Relaxed crystal structures

Ca3Au2Bi2 (Cmmm), relaxed in r2SCAN:
{"group": "Cmmm", "cell": {"a": 4.491, "b": 22.735, "c": 3.684}, "sites": [["Ca", "2a", 0, 0, 0], ["Ca", "4i", 0, 0.1705, 0], ["Au", "4j", 0, 0.2855, 0.5], ["Bi", "4j", 0, 0.4165, 0.5]]}

Ca3Bi4 (Cmcm), relaxed in r2SCAN:
{"group": "Cmcm", "cell": {"a": 4.476, "b": 12.212, "c": 16.635}, "sites": [["Ca", "4c", 0, 0.085, 0.25], ["Ca", "8f", 0, 0.3443, 0.0961], ["Bi", "4a", 0, 0, 0], ["Bi", "4c", 0, 0.8178, 0.25], ["Bi", "8f", 0, 0.3621, 0.6089]]}

Ca3Bi4 (Fdd2), relaxed in r2SCAN:
{"group": "Fdd2", "cell": {"a": 15.902, "b": 18.471, "c": 6.142}, "sites": [["Ca", "8a", 0, 0, 0], ["Ca", "16b", -0.0139, 0.3308, -0.1209], ["Bi", "16b", 0.0945, 0.977, 0.5145], ["Bi", "16b", 0.1713, 0.089, 0.1341]]}

Ca4Bi3 (I-43d), relaxed in r2SCAN:
{"group": "I-43d", "cell": {"a": 9.647}, "sites": [["Ca", "16c", 0.0739, 0.0739, 0.0739], ["Bi", "12a", 0.375, 0, 0.25]]}

CaMg3Bi3 (R3c), relaxed in r2SCAN:
{"group": "R3c", "cell": {"a": 13.332, "c": 7.749}, "sites": [["Ca", "6a", 0, 0, 0.148], ["Mg", "18b", 0.9102, 0.2872, 0.5983], ["Bi", "18b", 0.8441, 0.0697, 0.4055]]}

Ca4Hg3Bi (I4/mmm), relaxed in r2SCAN:
{"group": "I4/mmm", "cell": {"a": 5.331, "c": 15.581}, "sites": [["Ca", "8g", 0, 0.5, 0.1315], ["Hg", "2a", 0, 0, 0], ["Hg", "4e", 0, 0, 0.2429], ["Bi", "2b", 0, 0, 0.5]]}

Ca2Pd2Bi (P4/mbm), relaxed in r2SCAN:
{"group": "P4/mbm", "cell": {"a": 7.764, "c": 3.833}, "sites": [["Ca", "4h", 0.1727, 0.6727, 0.5], ["Pd", "4g", 0.3738, 0.8738, 0], ["Bi", "2a", 0, 0, 0]]}

Ca3Au2Bi2 (Cmmm), relaxed in PBEsol:
{"group": "Cmmm", "cell": {"a": 4.462, "b": 22.515, "c": 3.632}, "sites": [["Ca", "2a", 0, 0, 0], ["Ca", "4i", 0, 0.1709, 0], ["Au", "4j", 0, 0.2858, 0.5], ["Bi", "4j", 0, 0.4168, 0.5]]}
